Relaxed structures: F-43m InSb(110) on P21/m TiS3(10-1)

2 cells of InSb(110) on 2 of TiS3(10-1), with [001] along [010]; the film is strained by +4.3% and +3.4% in the plane and −2.6% along its normal. The learned potential PET-MAD placed the film on the substrate, for up to three pairs of terminations. DFT then relaxed up to 6 Å on each side of the interface, with the rest of the substrate held and the rest of the film rigid, and the same atoms of each slab alone.

The interface (20 In, 60 S, 20 Sb and 20 Ti atoms), relaxed in r2SCAN+rVV10:
120
Lattice="6.8057 0 0 0 9.5479 0 0 0 57.6" pbc="T T F"
S 0.852 6.166 6.96
S 4.255 6.166 6.96
S 0.847 2.989 7.141
S 4.25 2.989 7.141
S 2.553 8.893 7.28
S 5.955 8.893 7.28
Ti 2.552 4.705 7.809
Ti 5.955 4.705 7.809
Ti 0.85 7.973 8.832
Ti 4.253 7.973 8.832
S 2.553 0.204 9.13
S 5.956 0.204 9.13
S 0.852 3.477 9.137
S 4.255 3.477 9.137
S 2.554 6.388 9.629
S 5.957 6.388 9.629
S 0.851 8.185 11.498
S 4.253 8.185 11.498
S 2.552 1.445 11.885
S 5.955 1.445 11.885
S 0.851 4.786 11.875
S 4.253 4.786 11.875
Ti 2.552 6.562 12.212
Ti 5.955 6.562 12.212
Ti 0.851 0.463 13.415
Ti 4.253 0.463 13.415
S 0.851 5.58 13.742
S 4.253 5.58 13.742
S 2.552 2.239 13.753
S 5.955 2.239 13.753
S 2.552 8.388 14.13
S 5.955 8.388 14.13
S 0.851 0.649 16.062
S 4.253 0.649 16.062
S 2.552 3.457 16.449
S 5.955 3.457 16.449
S 0.851 6.798 16.439
S 4.253 6.798 16.439
Ti 2.552 8.574 16.776
Ti 5.955 8.574 16.776
Ti 0.851 2.474 17.979
Ti 4.253 2.474 17.979
S 2.552 4.25 18.317
S 5.955 4.25 18.317
S 0.851 7.592 18.307
S 4.253 7.592 18.307
S 2.552 0.852 18.694
S 5.955 0.852 18.694
S 0.851 2.661 20.626
S 4.253 2.661 20.626
S 2.552 5.469 21.013
S 5.955 5.469 21.013
S 0.851 8.81 21.003
S 4.253 8.81 21.003
Ti 2.552 1.038 21.341
Ti 5.955 1.038 21.341
Ti 0.851 4.486 22.543
Ti 4.253 4.486 22.543
S 0.851 0.056 22.871
S 4.253 0.056 22.871
S 2.552 6.262 22.881
S 5.955 6.262 22.881
S 2.561 2.868 23.251
S 5.947 2.865 23.252
S 4.261 4.636 25.15
S 0.842 4.669 25.216
S 0.837 1.331 25.378
S 2.559 7.51 25.614
S 4.239 1.228 25.653
S 5.964 7.552 25.712
Ti 2.545 3.034 25.914
Ti 5.968 3.005 25.914
Ti 4.196 6.318 26.992
Ti 0.885 6.429 27.135
S 0.897 1.893 27.391
S 4.264 2.124 27.486
S 2.562 8.123 27.585
S 5.898 8.055 27.709
S 2.581 4.834 27.879
S 5.942 4.806 27.856
Sb 1.059 2.35 30.235
Sb 0.893 7.042 30.201
In 6.223 4.632 30.487
In 6.421 9.533 30.761
Sb 4.235 4.681 32.497
In 2.605 7.044 32.476
Sb 4.211 9.452 32.51
In 2.635 2.313 32.559
Sb 0.845 2.295 34.755
In 6.007 4.682 34.754
Sb 0.845 7.069 34.755
In 6.007 9.456 34.754
In 2.604 2.295 37.002
Sb 4.248 4.682 37.002
In 2.604 7.069 37.002
Sb 4.248 9.456 37.002
In 6.007 4.682 39.25
In 6.007 9.456 39.25
Sb 0.845 2.295 39.25
Sb 0.845 7.069 39.25
In 2.604 2.295 41.497
Sb 4.248 4.682 41.498
In 2.604 7.069 41.497
Sb 4.248 9.456 41.498
Sb 0.845 2.295 43.745
In 6.007 4.682 43.745
Sb 0.845 7.069 43.745
In 6.007 9.456 43.745
In 2.604 2.295 45.993
Sb 4.248 4.682 45.993
In 2.604 7.069 45.993
Sb 4.248 9.456 45.993
Sb 0.792 2.3 48.223
Sb 0.792 7.074 48.223
In 5.974 4.687 48.284
In 5.974 9.461 48.284
In 3.069 2.303 49.88
In 3.069 7.076 49.88
Sb 4.399 4.689 50.674
Sb 4.399 9.463 50.674

The strained slab of F-43m InSb(110) alone (20 In and 20 Sb atoms), relaxed in r2SCAN+rVV10:
40
Lattice="6.8057 0 0 0 9.5479 0 0 0 33.6" pbc="T T F"
Sb 1.03 2.277 6.477
Sb 1.029 7.051 6.478
In 6.499 4.664 7.283
In 6.499 9.438 7.282
In 2.581 2.275 8.871
Sb 4.22 4.662 8.945
In 2.581 7.049 8.872
Sb 4.22 9.436 8.945
Sb 0.87 2.271 11.18
In 6.032 4.658 11.18
Sb 0.87 7.045 11.18
In 6.032 9.432 11.18
In 2.629 2.271 13.427
Sb 4.273 4.658 13.428
In 2.629 7.045 13.427
Sb 4.273 9.432 13.428
Sb 0.87 2.271 15.675
In 6.032 4.658 15.675
Sb 0.87 7.045 15.675
In 6.032 9.432 15.675
In 2.629 2.271 17.923
Sb 4.273 4.658 17.923
In 2.629 7.045 17.923
Sb 4.273 9.432 17.923
Sb 0.87 2.271 20.171
In 6.032 4.658 20.17
Sb 0.87 7.045 20.171
In 6.032 9.432 20.17
In 2.629 2.271 22.418
Sb 4.273 4.658 22.419
In 2.629 7.045 22.418
Sb 4.273 9.432 22.419
Sb 0.817 2.276 24.648
Sb 0.817 7.05 24.648
In 5.998 4.663 24.709
In 5.998 9.437 24.709
In 3.094 2.278 26.305
In 3.094 7.052 26.305
Sb 4.424 4.665 27.099
Sb 4.424 9.439 27.099
